Relaxed surfaces of MnGeF8 (C2/m)

Miller indices refer to the conventional cell with roughly a = 9.4 Å, b = 5.3 Å, c = 4.5 Å, beta = 89.2°. A slab's termination, or an adsorbate's site, needn't be the most stable one. Unless it was free, the lattice is the bulk crystal's, which may come from another functional.

A (100) slab (48 F, 6 Ge and 6 Mn atoms), relaxed in r2SCAN+rVV10:
60
Lattice="6.9795 0 0 1.0828 6.895 0 0 0 26.655" pbc="T T F"
F 2.944 0.637 7.143
F 4.622 2.756 7.141
F 6.976 4.084 7.143
F 1.674 6.203 7.141
F 0.279 1.705 7.916
F 2.302 3.436 7.916
F 4.31 5.152 7.916
F 6.333 6.884 7.916
Ge 3.488 0 8.614
Mn 4.033 3.444 8.614
Ge 7.519 3.448 8.614
Mn 1.085 6.891 8.614
F 1.731 0.005 9.309
F 3.755 1.737 9.309
F 5.763 3.453 9.309
F 7.786 5.184 9.309
F 6.386 0.691 10.086
F 1.094 2.799 10.078
F 3.438 4.138 10.086
F 5.125 6.246 10.078
F 2.567 1.08 11.853
F 4.914 2.416 11.86
F 6.598 4.528 11.853
F 1.966 5.863 11.86
F 5.199 0.032 12.634
F 7.224 1.763 12.634
F 2.251 3.48 12.634
F 4.276 5.211 12.634
Mn 1.975 1.771 13.328
Ge 5.465 1.771 13.328
Ge 2.516 5.219 13.328
Mn 6.006 5.219 13.328
F 1.699 0.063 14.021
F 3.705 1.779 14.021
F 5.731 3.51 14.021
F 7.736 5.227 14.021
F 6.015 1.126 14.795
F 1.383 2.462 14.802
F 3.067 4.574 14.795
F 5.414 5.91 14.802
F 2.856 0.744 16.577
F 4.543 2.852 16.569
F 6.887 4.191 16.577
F 1.595 6.299 16.569
F 5.167 0.09 17.346
F 7.174 1.806 17.346
F 2.219 3.537 17.346
F 4.226 5.253 17.346
Ge 3.41 0.095 18.041
Mn 6.896 0.099 18.041
Mn 3.948 3.546 18.041
Ge 7.441 3.542 18.041
F 1.648 0.106 18.739
F 3.671 1.838 18.739
F 5.679 3.554 18.739
F 7.702 5.285 18.739
F 6.307 0.787 19.514
F 1.005 2.905 19.512
F 3.359 4.234 19.514
F 5.037 6.353 19.512

A (100) slab (80 F, 10 Ge and 10 Mn atoms), relaxed in r2SCAN+rVV10 with the first 36 atoms held:
100
Lattice="6.9795 0 0 1.0828 6.895 0 0 0 36.0802" pbc="T T F"
F 1.699 0.063 14.021
F 3.705 1.779 14.021
F 5.73 3.51 14.021
F 7.737 5.226 14.021
F 6.015 1.127 14.795
F 1.384 2.462 14.802
F 3.067 4.575 14.795
F 5.415 5.909 14.802
F 2.858 0.739 16.572
F 4.541 2.852 16.565
F 6.889 4.186 16.572
F 1.592 6.299 16.565
F 5.168 0.087 17.347
F 7.174 1.803 17.347
F 2.219 3.535 17.347
F 4.226 5.251 17.347
Ge 3.409 0.095 18.04
Mn 6.898 0.095 18.04
Mn 3.95 3.542 18.04
Ge 7.44 3.542 18.04
F 1.649 0.103 18.733
F 3.674 1.834 18.733
F 5.68 3.55 18.733
F 7.705 5.282 18.733
F 6.308 0.786 19.515
F 1.011 2.899 19.508
F 3.359 4.233 19.515
F 5.042 6.346 19.508
F 2.484 1.175 21.278
F 4.833 2.51 21.285
F 6.516 4.623 21.278
F 1.884 5.958 21.285
F 5.118 0.127 22.06
F 7.143 1.859 22.06
F 2.17 3.575 22.06
F 4.194 5.306 22.06
F 2.944 0.637 7.143
F 4.622 2.756 7.141
F 6.976 4.084 7.143
F 1.674 6.203 7.141
F 0.279 1.705 7.916
F 2.302 3.436 7.916
F 4.31 5.152 7.916
F 6.333 6.884 7.916
Ge 3.488 0 8.614
Mn 4.033 3.444 8.614
Ge 7.519 3.448 8.614
Mn 1.085 6.891 8.614
F 1.731 0.005 9.309
F 3.755 1.737 9.309
F 5.763 3.453 9.309
F 7.786 5.184 9.309
F 6.386 0.691 10.086
F 1.094 2.799 10.078
F 3.438 4.138 10.086
F 5.125 6.246 10.078
F 2.567 1.08 11.853
F 4.914 2.416 11.86
F 6.598 4.528 11.853
F 1.966 5.863 11.86
F 5.199 0.032 12.634
F 7.224 1.763 12.634
F 2.251 3.48 12.634
F 4.276 5.211 12.634
Mn 1.975 1.771 13.328
Ge 5.465 1.771 13.328
Ge 2.516 5.219 13.328
Mn 6.006 5.219 13.328
Mn 1.894 1.866 22.753
Ge 5.383 1.866 22.753
Ge 2.435 5.314 22.753
Mn 5.925 5.314 22.753
F 1.618 0.158 23.446
F 3.624 1.874 23.446
F 5.649 3.605 23.446
F 7.655 5.322 23.446
F 5.934 1.221 24.22
F 1.302 2.557 24.227
F 2.986 4.669 24.22
F 5.333 6.005 24.227
F 2.775 0.839 26.002
F 4.462 2.947 25.994
F 6.806 4.286 26.002
F 1.513 6.394 25.994
F 5.086 0.185 26.771
F 7.093 1.901 26.771
F 2.137 3.632 26.771
F 4.145 5.348 26.771
Ge 3.329 0.19 27.466
Mn 6.815 0.194 27.467
Mn 3.867 3.641 27.467
Ge 7.36 3.637 27.466
F 1.567 0.201 28.165
F 3.59 1.932 28.165
F 5.598 3.649 28.165
F 7.621 5.38 28.165
F 6.226 0.882 28.94
F 0.924 3 28.938
F 3.278 4.329 28.94
F 4.955 6.448 28.938
